Relaxed structures from a DFT study of the reaction N-H* + SiH3(NiPr2) → N-SiH3* + HNiPr2 (first ligand exchange) on β-Si3N4(0001) with 6.0 NH2 and 6.0 NH per nm²

They can include metastable forms and reference structures, such as a clean host or a free molecule. Learned potentials proposed many of the starting structures, and made any amorphous part.

A slab (C6H62N70Si46), relaxed in r2SCAN+rVV10 with the first 60 atoms held:
184
Lattice="13.1581 0 0 -6.5791 11.3953 0 0 0 27.5" pbc="T T F"
H 10.907 0.976 6
H 6.859 1.361 6
H 1.971 1.461 6
H 4.328 4.775 6
H 0.28 5.159 6
H 8.55 5.26 6
H -2.251 8.573 6
H 6.859 8.958 6
H 1.971 9.058 6
H 4.546 1.866 6.36
H -0.657 2.727 6.36
H 9.269 3.005 6.359
H -2.033 5.664 6.36
H 5.922 6.525 6.36
H 2.689 6.803 6.359
H 4.546 9.463 6.36
H -0.657 10.323 6.36
H -3.89 10.602 6.359
N 8.772 0 7.197
Si 10.487 0.212 7.197
Si 7.731 1.379 7.197
Si 1.52 2.207 7.197
N -0.203 2.392 7.197
N 4.609 2.426 7.197
N 8.752 2.779 7.197
N 2.193 3.798 7.197
Si 3.908 4.011 7.197
Si 1.152 5.177 7.197
Si 8.099 6.006 7.197
N -1.97 6.225 7.197
N 6.376 6.191 7.197
N 2.173 6.577 7.197
N -4.386 7.597 7.197
Si -2.672 7.809 7.197
Si 7.731 8.975 7.197
Si 1.52 9.804 7.197
N -0.203 9.989 7.197
N 4.609 10.023 7.197
N -4.406 10.375 7.197
N 4.386 0 8.649
N 10.985 1.02 8.649
N 1.97 1.372 8.649
N 6.783 1.406 8.649
Si 5.059 1.591 8.649
Si -1.152 2.42 8.649
Si 9.251 3.586 8.649
N -2.193 3.799 8.649
N 4.406 4.818 8.649
N 0.203 5.205 8.649
N 8.549 5.171 8.649
Si -1.52 5.389 8.649
Si 5.427 6.218 8.649
Si 2.672 7.384 8.649
N 4.386 7.597 8.649
N -2.173 8.617 8.649
N 1.97 8.969 8.649
N 6.782 9.003 8.649
Si 5.059 9.188 8.649
Si -1.152 10.017 8.649
Si -3.908 11.183 8.649
N 8.772 0 10.13
Si 10.493 0.2 10.102
Si 7.738 1.39 10.102
Si 1.506 2.208 10.102
N -0.219 2.392 10.095
N 4.618 2.413 10.094
N 8.76 2.793 10.095
N 2.194 3.798 10.131
Si 3.915 3.999 10.102
Si 1.159 5.188 10.102
Si 8.085 6.006 10.102
N -1.961 6.211 10.095
N 6.36 6.19 10.095
N 2.182 6.59 10.093
N -4.386 7.597 10.131
Si -2.665 7.797 10.102
Si 7.738 8.987 10.102
Si 1.505 9.805 10.1
N -0.219 9.989 10.093
N 4.618 10.01 10.095
N -4.399 10.389 10.094
N 4.385 0.001 11.645
N 10.99 1.003 11.556
N 1.951 1.375 11.556
N 6.796 1.421 11.557
Si 5.076 1.587 11.555
Si -1.164 2.408 11.556
Si 9.246 3.602 11.557
N -2.193 3.799 11.649
N 4.413 4.8 11.557
N 0.216 5.218 11.557
N 8.531 5.175 11.558
Si -1.504 5.385 11.557
Si 5.417 6.207 11.557
Si 2.668 7.4 11.554
N 4.387 7.598 11.649
N -2.167 8.599 11.556
N 1.95 8.971 11.552
N 6.796 9.016 11.558
Si 5.075 9.185 11.558
Si -1.164 10.007 11.554
Si -3.912 11.199 11.555
N -0.157 2.421 12.937
N 4.564 2.45 12.938
N 8.753 2.726 12.94
N 6.422 6.221 12.94
N -2.014 6.251 12.94
N 2.184 6.513 12.932
N -0.159 10.026 12.935
N 4.563 10.05 12.941
N -4.402 10.321 12.937
Si 10.476 0.228 13.02
Si 7.724 1.364 13.021
Si 1.537 2.206 13.02
Si 3.899 4.021 13.018
Si 1.147 5.157 13.017
Si 8.117 6.008 13.021
Si -2.68 7.824 13.02
Si 7.726 8.96 13.02
Si 1.536 9.808 13.013
N 8.772 0.001 13.184
N 2.194 3.795 13.185
N -4.384 7.597 13.184
H 4.151 1.816 13.622
H 9.51 2.68 13.622
H -0.5 3.093 13.623
H -2.427 5.619 13.624
H 2.946 6.459 13.608
H 6.081 6.896 13.624
H 4.145 9.419 13.624
H -3.645 10.278 13.62
H -0.493 10.711 13.612
N 10.917 1.138 14.423
N 6.725 1.292 14.431
N 2.095 1.374 14.429
N 4.337 4.922 14.427
N 0.151 5.097 14.431
N 8.676 5.176 14.43
N -2.236 8.729 14.425
N 2.087 8.949 14.399
N 6.73 8.899 14.434
H 1.813 7.979 14.467
H -1.257 8.951 14.537
H 1.781 0.423 14.562
H 11.901 1.33 14.552
H 6.064 2.042 14.574
H 8.366 4.224 14.562
H 5.315 5.136 14.563
H -0.507 5.851 14.569
H 6.071 9.655 14.56
H 10.501 0.791 15.277
H 7.222 1.065 15.281
H 2.028 1.909 15.283
H 3.908 4.593 15.281
H 0.653 4.884 15.281
H 8.603 5.711 15.284
H -2.643 8.394 15.287
H 7.243 8.715 15.286
H 1.989 9.419 15.288
H 4.187 7.464 15.995
H 0.248 7.985 16.258
H 4.453 9.889 16.295
H 0.671 10.491 16.843
H 2.269 11.248 16.767
H 2.22 6.711 16.997
Si 4.14 8.591 16.951
H -0.221 6.642 17.308
C 0.307 7.598 17.276
C 1.49 10.886 17.446
N 2.546 8.649 17.608
C 1.761 7.409 17.708
H -0.224 8.285 17.939
H 7.695 0.346 18.015
H 5.226 8.38 17.961
C 2.057 9.807 18.372
H 3.97 10.779 18.723
H 1.24 9.455 19.009
H 1.31 5.828 19.132
C 1.846 6.78 19.1
C 3.127 10.384 19.295
H 2.885 6.602 19.381
H 1.399 7.432 19.855
H 2.721 11.208 19.886
H 3.508 9.621 19.975

A slab (C6H62N70Si46), relaxed in r2SCAN+rVV10 with the first 60 atoms held:
184
Lattice="13.1581 0 0 -6.5791 11.3953 0 0 0 27.5" pbc="T T F"
H 10.907 0.976 6
H 6.859 1.361 6
H 1.971 1.461 6
H 4.328 4.775 6
H 0.28 5.159 6
H 8.55 5.26 6
H -2.251 8.573 6
H 6.859 8.958 6
H 1.971 9.058 6
H 4.546 1.866 6.36
H -0.657 2.727 6.36
H 9.269 3.005 6.359
H -2.033 5.664 6.36
H 5.922 6.525 6.36
H 2.689 6.803 6.359
H 4.546 9.463 6.36
H -0.657 10.323 6.36
H -3.89 10.602 6.359
N 8.772 0 7.197
Si 10.487 0.212 7.197
Si 7.731 1.379 7.197
Si 1.52 2.207 7.197
N -0.203 2.392 7.197
N 4.609 2.426 7.197
N 8.752 2.779 7.197
N 2.193 3.798 7.197
Si 3.908 4.011 7.197
Si 1.152 5.177 7.197
Si 8.099 6.006 7.197
N -1.97 6.225 7.197
N 6.376 6.191 7.197
N 2.173 6.577 7.197
N -4.386 7.597 7.197
Si -2.672 7.809 7.197
Si 7.731 8.975 7.197
Si 1.52 9.804 7.197
N -0.203 9.989 7.197
N 4.609 10.023 7.197
N -4.406 10.375 7.197
N 4.386 0 8.649
N 10.985 1.02 8.649
N 1.97 1.372 8.649
N 6.783 1.406 8.649
Si 5.059 1.591 8.649
Si -1.152 2.42 8.649
Si 9.251 3.586 8.649
N -2.193 3.799 8.649
N 4.406 4.818 8.649
N 0.203 5.205 8.649
N 8.549 5.171 8.649
Si -1.52 5.389 8.649
Si 5.427 6.218 8.649
Si 2.672 7.384 8.649
N 4.386 7.597 8.649
N -2.173 8.617 8.649
N 1.97 8.969 8.649
N 6.782 9.003 8.649
Si 5.059 9.188 8.649
Si -1.152 10.017 8.649
Si -3.908 11.183 8.649
N 8.772 0 10.129
Si 10.493 0.2 10.101
Si 7.738 1.39 10.102
Si 1.506 2.207 10.102
N -0.219 2.392 10.095
N 4.617 2.413 10.095
N 8.759 2.792 10.094
N 2.193 3.798 10.131
Si 3.914 3.999 10.102
Si 1.159 5.188 10.102
Si 8.085 6.006 10.102
N -1.962 6.212 10.095
N 6.36 6.19 10.095
N 2.181 6.59 10.094
N -4.386 7.597 10.131
Si -2.665 7.798 10.102
Si 7.738 8.987 10.102
Si 1.505 9.805 10.1
N -0.219 9.989 10.095
N 4.618 10.01 10.095
N -4.398 10.389 10.095
N 4.386 0 11.65
N 10.989 1.004 11.555
N 1.952 1.375 11.557
N 6.795 1.419 11.555
Si 5.076 1.587 11.556
Si -1.163 2.408 11.556
Si 9.246 3.602 11.556
N -2.193 3.798 11.649
N 4.411 4.801 11.556
N 0.215 5.216 11.556
N 8.532 5.175 11.556
Si -1.504 5.385 11.557
Si 5.416 6.207 11.557
Si 2.667 7.4 11.555
N -2.169 8.6 11.557
N 1.952 8.973 11.553
N 6.795 9.017 11.557
Si 5.075 9.186 11.557
Si -1.162 10.005 11.558
Si -3.911 11.198 11.557
N 4.386 7.598 11.65
N -0.157 2.417 12.938
N 4.564 2.454 12.938
N 8.751 2.726 12.937
N 6.422 6.218 12.938
N -2.015 6.252 12.938
N 2.177 6.516 12.933
N -0.156 10.015 12.94
N 4.564 10.053 12.94
N -4.404 10.321 12.94
Si 10.475 0.23 13.017
Si 7.722 1.363 13.019
Si 1.537 2.206 13.02
Si 3.897 4.025 13.018
Si 1.143 5.158 13.018
Si 8.117 6.007 13.02
Si -2.681 7.824 13.02
Si 7.724 8.959 13.02
Si 1.539 9.805 13.016
N 8.771 0 13.183
N 2.192 3.796 13.185
N -4.386 7.597 13.185
H 4.154 1.821 13.623
H 9.506 2.683 13.621
H -0.501 3.089 13.623
H -2.425 5.618 13.625
H 2.936 6.468 13.612
H 6.081 6.893 13.622
H 4.13 9.416 13.609
H -3.647 10.277 13.622
H -0.497 10.688 13.625
N 10.908 1.137 14.425
N 6.723 1.295 14.426
N 2.099 1.376 14.429
N 4.335 4.931 14.424
N 0.145 5.091 14.429
N 8.676 5.175 14.428
N -2.239 8.724 14.43
N 6.72 8.893 14.429
N 2.116 8.953 14.399
H 1.815 7.994 14.507
H 1.788 0.426 14.568
H 11.889 1.326 14.573
H 6.061 2.042 14.576
H 8.362 4.224 14.562
H 5.315 5.129 14.568
H -0.51 5.845 14.578
H -1.256 8.918 14.56
H 6.059 9.647 14.553
H 10.464 0.811 15.272
H 7.2 1.036 15.277
H 2.046 1.915 15.282
H 3.886 4.628 15.277
H 0.639 4.855 15.278
H 8.611 5.71 15.283
H -2.658 8.382 15.284
H 7.223 8.7 15.285
H 2.079 9.442 15.283
H 4.149 9.72 16.144
H 3.512 7.257 16.374
H 1.891 6.602 16.602
H 0.229 10.501 16.588
H -0.208 8.123 16.86
C 2.829 6.837 17.114
C 4.29 10.033 17.18
H 4.88 10.953 17.189
H 2.44 11.08 17.348
H 3.255 5.902 17.49
Si 0.373 9.334 17.495
H 4.879 9.267 17.687
N 2.055 9.1 17.765
C 2.948 10.263 17.877
C 2.579 7.813 18.261
H 3.54 8.024 18.738
H -0.446 9.617 18.713
H 0.704 6.923 18.914
C 1.679 7.196 19.329
C 3.148 10.709 19.327
H 10.353 0.207 19.377
H 2.128 6.285 19.729
H 2.19 10.933 19.799
H 3.64 9.927 19.911
H 1.515 7.892 20.154

A slab (C6H62N70Si46), relaxed in r2SCAN+rVV10 with the first 60 atoms held:
184
Lattice="13.1581 0 0 -6.5791 11.3953 0 0 0 27.5" pbc="T T F"
H 10.907 0.976 6
H 6.859 1.361 6
H 1.971 1.461 6
H 4.328 4.775 6
H 0.28 5.159 6
H 8.55 5.26 6
H -2.251 8.573 6
H 6.859 8.958 6
H 1.971 9.058 6
H 4.546 1.866 6.36
H -0.657 2.727 6.36
H 9.269 3.005 6.359
H -2.033 5.664 6.36
H 5.922 6.525 6.36
H 2.689 6.803 6.359
H 4.546 9.463 6.36
H -0.657 10.323 6.36
H -3.89 10.602 6.359
N 8.772 0 7.197
Si 10.487 0.212 7.197
Si 7.731 1.379 7.197
Si 1.52 2.207 7.197
N -0.203 2.392 7.197
N 4.609 2.426 7.197
N 8.752 2.779 7.197
N 2.193 3.798 7.197
Si 3.908 4.011 7.197
Si 1.152 5.177 7.197
Si 8.099 6.006 7.197
N -1.97 6.225 7.197
N 6.376 6.191 7.197
N 2.173 6.577 7.197
N -4.386 7.597 7.197
Si -2.672 7.809 7.197
Si 7.731 8.975 7.197
Si 1.52 9.804 7.197
N -0.203 9.989 7.197
N 4.609 10.023 7.197
N -4.406 10.375 7.197
N 4.386 0 8.649
N 10.985 1.02 8.649
N 1.97 1.372 8.649
N 6.783 1.406 8.649
Si 5.059 1.591 8.649
Si -1.152 2.42 8.649
Si 9.251 3.586 8.649
N -2.193 3.799 8.649
N 4.406 4.818 8.649
N 0.203 5.205 8.649
N 8.549 5.171 8.649
Si -1.52 5.389 8.649
Si 5.427 6.218 8.649
Si 2.672 7.384 8.649
N 4.386 7.597 8.649
N -2.173 8.617 8.649
N 1.97 8.969 8.649
N 6.782 9.003 8.649
Si 5.059 9.188 8.649
Si -1.152 10.017 8.649
Si -3.908 11.183 8.649
N 8.772 -0.001 10.131
Si 10.493 0.2 10.102
Si 7.739 1.39 10.102
Si 1.506 2.208 10.101
N -0.219 2.392 10.094
N 4.618 2.414 10.094
N 8.76 2.792 10.095
N 2.194 3.799 10.132
Si 3.915 3.999 10.102
Si 1.16 5.189 10.101
Si 8.085 6.006 10.103
N -1.962 6.211 10.095
N 6.36 6.191 10.096
N 2.181 6.591 10.095
N -4.386 7.597 10.131
Si -2.665 7.797 10.102
Si 7.738 8.987 10.102
Si 1.506 9.804 10.102
N -0.219 9.989 10.093
N 4.618 10.01 10.096
N -4.399 10.388 10.093
N 4.386 0.002 11.643
N 10.989 1.002 11.557
N 1.952 1.376 11.555
N 6.796 1.421 11.557
Si 5.077 1.588 11.555
Si -1.164 2.407 11.556
Si 9.246 3.601 11.557
N -2.193 3.798 11.649
N 4.413 4.8 11.557
N 0.217 5.216 11.556
N 8.53 5.175 11.558
Si -1.503 5.384 11.556
Si 5.416 6.207 11.558
Si 2.667 7.4 11.556
N -2.166 8.599 11.556
N 1.949 8.972 11.557
N 6.796 9.016 11.557
Si 5.075 9.185 11.559
Si -1.165 10.008 11.553
Si -3.911 11.199 11.553
N 4.386 7.598 11.651
N -0.155 2.421 12.936
N 4.565 2.451 12.937
N 8.753 2.725 12.94
N -2.014 6.25 12.939
N 6.422 6.222 12.941
N 2.181 6.513 12.935
N -0.161 10.03 12.932
N 4.562 10.05 12.941
N -4.398 10.32 12.933
Si 10.476 0.228 13.022
Si 7.723 1.364 13.022
Si 1.538 2.205 13.018
Si 3.899 4.022 13.019
Si 1.145 5.155 13.018
Si 8.117 6.007 13.021
Si -2.678 7.823 13.019
Si 7.731 8.959 13.016
Si 1.531 9.809 13.018
N 8.771 0 13.19
N 2.195 3.794 13.185
N -4.382 7.596 13.183
H 4.154 1.817 13.622
H 9.51 2.68 13.621
H -0.496 3.096 13.619
H -2.428 5.618 13.623
H 2.941 6.464 13.614
H 6.078 6.892 13.628
H 4.154 9.419 13.63
H -3.642 10.279 13.616
H -0.502 10.707 13.614
N 10.922 1.143 14.42
N 6.723 1.294 14.431
N 2.098 1.368 14.424
N 4.335 4.922 14.429
N 0.146 5.087 14.427
N 8.676 5.176 14.43
N -2.233 8.725 14.427
N 2.062 8.945 14.411
N 6.738 8.911 14.433
H 11.905 1.34 14.542
H 1.774 7.977 14.465
H 6.096 9.684 14.549
H 1.783 0.418 14.556
H 6.064 2.045 14.577
H 8.366 4.224 14.561
H 5.313 5.131 14.573
H -0.517 5.836 14.568
H -1.253 8.934 14.551
H 10.508 0.81 15.28
H 7.217 1.06 15.281
H 2.038 1.901 15.28
H 3.89 4.609 15.28
H 0.642 4.865 15.278
H 8.602 5.711 15.284
H -2.655 8.397 15.284
H 7.257 8.741 15.284
H 1.945 9.411 15.299
H 4.232 7.515 15.906
H 4.517 9.94 16.046
H 1.692 6.825 16.435
H 2.371 11.255 16.5
Si 4.348 8.678 16.805
H 0.871 10.515 17.078
H 3.043 6.06 17.278
C 2.071 6.54 17.417
C 1.78 11.033 17.394
H 5.602 8.501 17.607
N 2.914 8.862 17.755
H 8.072 0.587 17.854
H 1.394 5.803 17.854
H 4.476 11.216 18.075
C 2.167 7.743 18.345
C 2.588 10.168 18.361
H 1.142 8.108 18.5
C 3.809 10.919 18.888
H 1.948 9.955 19.226
H 10.079 0.434 19.406
H 3.744 6.921 19.572
H 4.376 10.3 19.584
C 2.738 7.328 19.702
H 2.117 6.563 20.176
H 2.805 8.178 20.382

A slab (C6H62N70Si46), relaxed in r2SCAN+rVV10 with the first 60 atoms held:
184
Lattice="13.1581 0 0 -6.5791 11.3953 0 0 0 27.5" pbc="T T F"
H 10.907 0.976 6
H 6.859 1.361 6
H 1.971 1.461 6
H 4.328 4.775 6
H 0.28 5.159 6
H 8.55 5.26 6
H -2.251 8.573 6
H 6.859 8.958 6
H 1.971 9.058 6
H 4.546 1.866 6.36
H -0.657 2.727 6.36
H 9.268 3.005 6.359
H -2.033 5.664 6.36
H 5.922 6.525 6.36
H 2.69 6.803 6.359
H 4.546 9.463 6.36
H -0.657 10.323 6.36
H -3.89 10.602 6.359
N 8.772 0 7.197
Si 10.487 0.212 7.197
Si 7.731 1.378 7.197
Si 1.52 2.207 7.197
N -0.203 2.392 7.197
N 4.609 2.426 7.197
N 8.752 2.779 7.197
N 2.193 3.798 7.197
Si 3.908 4.011 7.197
Si 1.152 5.177 7.197
Si 8.099 6.006 7.197
N -1.97 6.225 7.197
N 6.376 6.19 7.197
N 2.173 6.577 7.197
N -4.386 7.597 7.197
Si -2.672 7.809 7.197
Si 7.731 8.975 7.197
Si 1.52 9.804 7.197
N -0.203 9.989 7.197
N 4.609 10.023 7.197
N -4.406 10.375 7.197
N 4.386 0 8.649
N 10.985 1.02 8.649
N 1.97 1.372 8.649
N 6.782 1.406 8.649
Si 5.059 1.591 8.649
Si -1.152 2.42 8.649
Si 9.251 3.586 8.649
N -2.193 3.798 8.649
N 4.406 4.818 8.649
N 0.203 5.205 8.649
N 8.549 5.171 8.649
Si -1.52 5.39 8.649
Si 5.427 6.218 8.649
Si 2.672 7.384 8.649
N 4.386 7.597 8.649
N -2.173 8.617 8.649
N 1.97 8.969 8.649
N 6.782 9.003 8.649
Si 5.059 9.188 8.649
Si -1.152 10.017 8.649
Si -3.908 11.183 8.649
N 8.772 0 10.131
Si 10.493 0.2 10.103
Si 7.738 1.391 10.1
Si 1.505 2.207 10.102
N -0.219 2.391 10.095
N 4.616 2.413 10.094
N 8.761 2.792 10.093
N 2.192 3.798 10.133
Si 3.913 3.998 10.102
Si 1.159 5.189 10.102
Si 8.085 6.006 10.102
N -1.962 6.212 10.094
N 6.36 6.19 10.096
N 2.181 6.59 10.095
N -4.387 7.597 10.132
Si -2.665 7.798 10.102
Si 7.738 8.987 10.103
Si 1.506 9.805 10.103
N -0.219 9.988 10.096
N 4.617 10.009 10.096
N -4.399 10.389 10.096
N 4.386 -0.001 11.65
N 10.991 1.001 11.557
N 1.95 1.375 11.558
N 6.794 1.423 11.552
Si 5.074 1.586 11.554
Si -1.164 2.407 11.555
Si 9.248 3.602 11.554
N -2.192 3.799 11.645
N 4.41 4.801 11.557
N 0.216 5.22 11.556
N 8.53 5.174 11.556
Si -1.504 5.385 11.555
Si 5.415 6.206 11.557
Si 2.667 7.401 11.557
N 4.386 7.597 11.65
N -2.169 8.599 11.558
N 1.952 8.973 11.557
N 6.795 9.017 11.558
Si 5.075 9.184 11.558
Si -1.163 10.004 11.558
Si -3.912 11.198 11.558
N -0.161 2.421 12.938
N 4.549 2.449 12.934
N 8.763 2.722 12.934
N -2.02 6.247 12.936
N 6.42 6.216 12.94
N 2.175 6.523 12.938
N -0.158 10.016 12.94
N 4.564 10.049 12.94
N -4.402 10.32 12.941
Si 10.477 0.226 13.021
Si 7.727 1.363 13.012
Si 1.533 2.211 13.019
Si 3.893 4.025 13.018
Si 1.142 5.163 13.02
Si 8.115 6.006 13.02
Si -2.684 7.82 13.019
Si 7.723 8.959 13.021
Si 1.537 9.806 13.021
N 8.772 -0.001 13.183
N 2.189 3.8 13.185
N 8.77 7.595 13.184
H 4.123 1.815 13.61
H 9.522 2.669 13.612
H -0.503 3.096 13.621
H -2.435 5.614 13.619
H 2.928 6.483 13.623
H 6.08 6.891 13.624
H 4.147 9.417 13.624
H -3.648 10.278 13.625
H -0.496 10.691 13.625
N 10.912 1.127 14.431
N 6.711 1.315 14.4
N 2.092 1.38 14.428
N 4.339 4.918 14.431
N 0.141 5.096 14.428
N 8.677 5.17 14.425
N -2.236 8.71 14.434
N 6.724 8.89 14.431
N 2.101 8.972 14.428
H 6.012 2.041 14.474
H 8.38 4.211 14.539
H 1.789 0.426 14.561
H 11.891 1.328 14.574
H 5.32 5.113 14.567
H -0.525 5.842 14.562
H 1.779 8.022 14.555
H -1.25 8.899 14.557
H 6.057 9.636 14.565
H 10.469 0.81 15.282
H 7.168 1.158 15.287
H 2.025 1.913 15.284
H 3.905 4.59 15.282
H 0.638 4.886 15.283
H 8.589 5.69 15.287
H -2.646 8.352 15.287
H 7.225 8.684 15.284
H 2.002 9.506 15.281
H 4.346 0.225 15.885
H 6.841 3.371 16.267
H -0.275 10.176 16.265
H 4.684 2.321 16.831
H 8.701 1.747 16.93
Si -1.27 11.097 16.877
H 1.978 11.379 16.856
C 6.39 3.519 17.25
H 5.831 4.457 17.228
C 8.599 0.843 17.534
N 6.129 1.055 17.566
C 5.458 2.362 17.608
H -2.033 10.264 17.861
H 7.191 3.636 17.985
H 9.495 0.739 18.152
C 7.334 0.896 18.394
H 0.626 10.146 18.729
C 4.761 2.611 18.947
H 4.229 3.566 18.941
H 7.406 1.777 19.039
H 4.045 1.816 19.163
C 0.671 11.072 19.309
H 5.486 2.644 19.765
H -0.217 11.119 19.94
H 1.553 11.011 19.95

A slab (H45N69Si45), relaxed in r2SCAN+rVV10 with the first 60 atoms held:
159
Lattice="13.1581 0 0 -6.5791 11.3953 0 0 0 27.5" pbc="T T F"
H 10.907 0.976 6
H 6.859 1.361 6
H 1.971 1.461 6
H 4.328 4.775 6
H 0.28 5.159 6
H 8.55 5.26 6
H -2.251 8.573 6
H 6.859 8.958 6
H 1.971 9.058 6
H 4.546 1.866 6.36
H -0.657 2.727 6.36
H 9.268 3.005 6.359
H -2.033 5.664 6.36
H 5.922 6.525 6.36
H 2.69 6.803 6.359
H 4.546 9.463 6.36
H -0.657 10.323 6.36
H -3.89 10.602 6.359
N 8.772 0 7.197
Si 10.487 0.212 7.197
Si 7.731 1.378 7.197
Si 1.52 2.207 7.197
N -0.203 2.392 7.197
N 4.609 2.426 7.197
N 8.752 2.779 7.197
N 2.193 3.798 7.197
Si 3.908 4.011 7.197
Si 1.152 5.177 7.197
Si 8.099 6.006 7.197
N -1.97 6.225 7.197
N 6.376 6.19 7.197
N 2.173 6.577 7.197
N -4.386 7.597 7.197
Si -2.672 7.809 7.197
Si 7.731 8.975 7.197
Si 1.52 9.804 7.197
N -0.203 9.989 7.197
N 4.609 10.023 7.197
N -4.406 10.375 7.197
N 4.386 0 8.649
N 10.985 1.02 8.649
N 1.97 1.372 8.649
N 6.782 1.406 8.649
Si 5.059 1.591 8.649
Si -1.152 2.42 8.649
Si 9.251 3.586 8.649
N -2.193 3.798 8.649
N 4.406 4.818 8.649
N 0.203 5.205 8.649
N 8.549 5.171 8.649
Si -1.52 5.39 8.649
Si 5.427 6.218 8.649
Si 2.672 7.384 8.649
N 4.386 7.597 8.649
N -2.173 8.617 8.649
N 1.97 8.969 8.649
N 6.782 9.003 8.649
Si 5.059 9.188 8.649
Si -1.152 10.017 8.649
Si -3.908 11.183 8.649
N 8.772 0 10.132
Si 10.493 0.2 10.102
Si 7.738 1.39 10.102
Si 1.506 2.208 10.102
N -0.219 2.392 10.095
N 4.617 2.413 10.095
N 8.759 2.792 10.095
N 2.193 3.798 10.131
Si 3.914 3.999 10.102
Si 1.159 5.189 10.102
Si 8.085 6.006 10.102
N -1.962 6.212 10.095
N 6.36 6.19 10.095
N 2.181 6.59 10.095
N -4.386 7.597 10.132
Si -2.665 7.797 10.102
Si 7.738 8.987 10.102
Si 1.506 9.805 10.102
N -0.219 9.989 10.095
N 4.617 10.01 10.095
N -4.399 10.389 10.095
N 4.386 0 11.649
N 10.99 1.003 11.557
N 1.952 1.376 11.556
N 6.795 1.42 11.557
Si 5.075 1.587 11.556
Si -1.163 2.409 11.556
Si 9.246 3.602 11.556
N -2.193 3.799 11.649
N 4.411 4.801 11.557
N 0.216 5.218 11.556
N 8.531 5.175 11.556
Si -1.504 5.386 11.556
Si 5.416 6.207 11.556
Si 2.667 7.4 11.556
N 4.386 7.597 11.649
N -2.168 8.6 11.557
N 1.952 8.973 11.557
N 6.795 9.016 11.556
Si 5.075 9.184 11.557
Si -1.163 10.005 11.556
Si -3.912 11.199 11.556
N -0.157 2.421 12.938
N 4.562 2.452 12.938
N 8.753 2.725 12.938
N 6.422 6.219 12.938
N -2.018 6.251 12.938
N 2.175 6.522 12.938
N -0.157 10.018 12.938
N 4.561 10.049 12.938
N -4.404 10.321 12.938
Si 10.476 0.227 13.019
Si 7.723 1.363 13.02
Si 1.537 2.209 13.019
Si 3.897 4.025 13.019
Si 1.144 5.161 13.019
Si 8.116 6.008 13.019
Si -2.682 7.824 13.019
Si 7.723 8.96 13.019
Si 1.537 9.806 13.019
N 8.772 0 13.184
N 2.193 3.798 13.184
N -4.386 7.597 13.184
H 4.146 1.819 13.62
H 9.509 2.682 13.621
H -0.496 3.099 13.62
H -2.434 5.617 13.62
H 2.934 6.475 13.618
H 6.082 6.895 13.621
H 4.144 9.416 13.62
H -3.648 10.277 13.62
H -0.497 10.696 13.62
N 10.917 1.129 14.427
N 6.722 1.293 14.427
N 2.098 1.376 14.427
N 4.338 4.927 14.427
N 0.143 5.092 14.427
N 8.677 5.176 14.427
N -2.241 8.725 14.427
N 6.722 8.891 14.427
N 2.098 8.971 14.425
H 1.786 0.425 14.559
H 11.897 1.336 14.557
H 6.055 2.04 14.562
H 8.363 4.226 14.563
H 5.317 5.132 14.56
H -0.524 5.838 14.558
H 1.792 8.017 14.55
H -1.261 8.931 14.559
H 6.055 9.638 14.558
H 10.491 0.802 15.283
H 7.217 1.079 15.282
H 2.032 1.91 15.282
H 3.907 4.604 15.282
H 0.64 4.883 15.281
H 8.614 5.713 15.281
H -2.67 8.399 15.282
H 7.22 8.685 15.282
H 2.027 9.5 15.284
